Relaxed crystal structures

LaCoO3 (Pm-3m), relaxed in r2SCAN:
{"group": "Pm-3m", "cell": {"a": 3.79}, "sites": [["La", "1a", 0, 0, 0], ["Co", "1b", 0.5, 0.5, 0.5], ["O", "3c", 0, 0.5, 0.5]]}

LaNiO3 (Pm-3m), relaxed in r2SCAN:
{"group": "Pm-3m", "cell": {"a": 3.818}, "sites": [["La", "1a", 0, 0, 0], ["Ni", "1b", 0.5, 0.5, 0.5], ["O", "3c", 0, 0.5, 0.5]]}

SrLaCoO4 (I4mm), relaxed in r2SCAN:
{"group": "I4mm", "cell": {"a": 3.794, "c": 12.326}, "sites": [["Co", "2a", 0, 0, 0], ["La", "2a", 0, 0, 0.3544], ["Sr", "2a", 0, 0, 0.634], ["O", "2a", 0, 0, 0.158], ["O", "2a", 0, 0, 0.8348], ["O", "4b", 0, 0.5, -0.0121]]}

SrLaCoO4 (I4mm), relaxed in r2SCAN:
{"group": "I4mm", "cell": {"a": 3.797, "c": 12.579}, "sites": [["Co", "2a", 0, 0, 0], ["La", "2a", 0, 0, 0.3546], ["Sr", "2a", 0, 0, 0.6378], ["O", "2a", 0, 0, 0.1673], ["O", "2a", 0, 0, 0.8335], ["O", "4b", 0, 0.5, -0.0079]]}

La3MnO (Pm-3m), relaxed in r2SCAN:
{"group": "Pm-3m", "cell": {"a": 5.072}, "sites": [["Mn", "1a", 0, 0, 0], ["O", "1b", 0.5, 0.5, 0.5], ["La", "3c", 0, 0.5, 0.5]]}

La3FeO (Pm-3m), relaxed in r2SCAN:
{"group": "Pm-3m", "cell": {"a": 5.019}, "sites": [["Fe", "1a", 0, 0, 0], ["O", "1b", 0.5, 0.5, 0.5], ["La", "3c", 0, 0.5, 0.5]]}

CaLa2MnO (P4/mmm), relaxed in r2SCAN:
{"group": "P4/mmm", "cell": {"a": 5.173, "c": 4.656}, "sites": [["Mn", "1a", 0, 0, 0], ["O", "1d", 0.5, 0.5, 0.5], ["Ca", "1c", 0.5, 0.5, 0], ["La", "2e", 0, 0.5, 0.5]]}

LaY2MnO (P4/mmm), relaxed in r2SCAN:
{"group": "P4/mmm", "cell": {"a": 4.733, "c": 5.15}, "sites": [["Mn", "1a", 0, 0, 0], ["O", "1d", 0.5, 0.5, 0.5], ["La", "1c", 0.5, 0.5, 0], ["Y", "2e", 0, 0.5, 0.5]]}

LaAc2MnO (P4/mmm), relaxed in r2SCAN:
{"group": "P4/mmm", "cell": {"a": 5.301, "c": 5.084}, "sites": [["Mn", "1a", 0, 0, 0], ["O", "1d", 0.5, 0.5, 0.5], ["La", "1c", 0.5, 0.5, 0], ["Ac", "2e", 0, 0.5, 0.5]]}

La2ThMnO (P4/mmm), relaxed in r2SCAN:
{"group": "P4/mmm", "cell": {"a": 5.09, "c": 4.904}, "sites": [["Mn", "1a", 0, 0, 0], ["O", "1d", 0.5, 0.5, 0.5], ["Th", "1c", 0.5, 0.5, 0], ["La", "2e", 0, 0.5, 0.5]]}
